FePtO4 (Imm2)

This crystal was built from FeIrO4 (I41md; itself a constructed crystal) by replacing Ir by Sb, then replacing Sb by Pt.

Structure relaxed by PBEsol in our DFT code. Relaxed separately: the machine-learned potential CHGNet 0.3.0.

Computing times, on virtual CPUs of a shared Intel Xeon server
Method | k-points | One run
PBEsol (our DFT code) | 7×7×7 | 1.8 min on 2 CPUs
r2SCAN (our DFT code) | 7×7×7 | 4.1 min on 1 CPU
HSE06 (our DFT code) | 7×7×7 | 2.4 min on 12 CPUs
HSE06 (VASP) | 4×4×4 | not given
CHGNet 0.3.0 | n/a | under 1 s on 1 CPU
One run is the wall time to compute the 12-atom cell from scratch, at fixed geometry with those k-points, plus any analysis of its bands, orbitals and charges, which differs between methods.

To within 0.02 Å, the relaxed crystal has the higher symmetry I41md. In a test of crystals so near a higher symmetry, about one in twenty had stopped over 1 meV per atom short of its minimum. PBEsol often misses the gap of magnetic compounds like this one. The density of states is a broadened average over interpolated bands, and can be 20% or more from the value at the Fermi level itself. Bulk FePtO4 was computed with one antiparallel order, which can lower its symmetry. At its relaxed geometry under PBEsol, the parallel order ends about 50 meV per magnetic atom higher, and no other order was tried.

The crystal is orthorhombic (Imm2). Its primitive cell in POSCAR format:
FePtO4
1.0
3.113 -3.1131 3.0056
-3.113 3.1131 3.0056
-3.113 -3.1131 -3.0056
O Fe Pt
8 2 2
Direct
0.1747 0.9791 0.1956
0.7291 0.0335 0.3044
0.7836 0.9791 0.8044
0.7291 0.4246 0.6956
0.6905 0.5027 0.1878
0.2527 0.5649 0.3122
0.3149 0.5027 0.8122
0.2527 0.9405 0.6878
0.7419 0.7419 0
0.4917 0.9917 0.5
0.24 0.24 0
0.99 0.49 0.5

At 0 K, r2SCAN in our DFT code finds it unstable against strain.

Formation energy (eV/atom): PBEsol gives −0.943
Volume per atom (Å³): PBEsol gives 9.71, CHGNet 0.3.0 gives 10.99
Density of states within 0.4 eV of E_F (states/eV per atom): PBEsol gives 0.45
Highest phonon at Γ (cm⁻¹): CHGNet 0.3.0 gives 591

It has no band gap in PBEsol, and the states at the Fermi level are mainly Fe d and O p. r2SCAN in our DFT code disagrees on the density of states within 0.4 eV of E_F, giving 0.21 states/eV per atom. GAM in the program VASP disagrees on the formation energy, giving −0.503 eV/atom. PBEsol+DMFT in the program w2dynamics has no result, as its moments came out too far above those with which the cell was relaxed.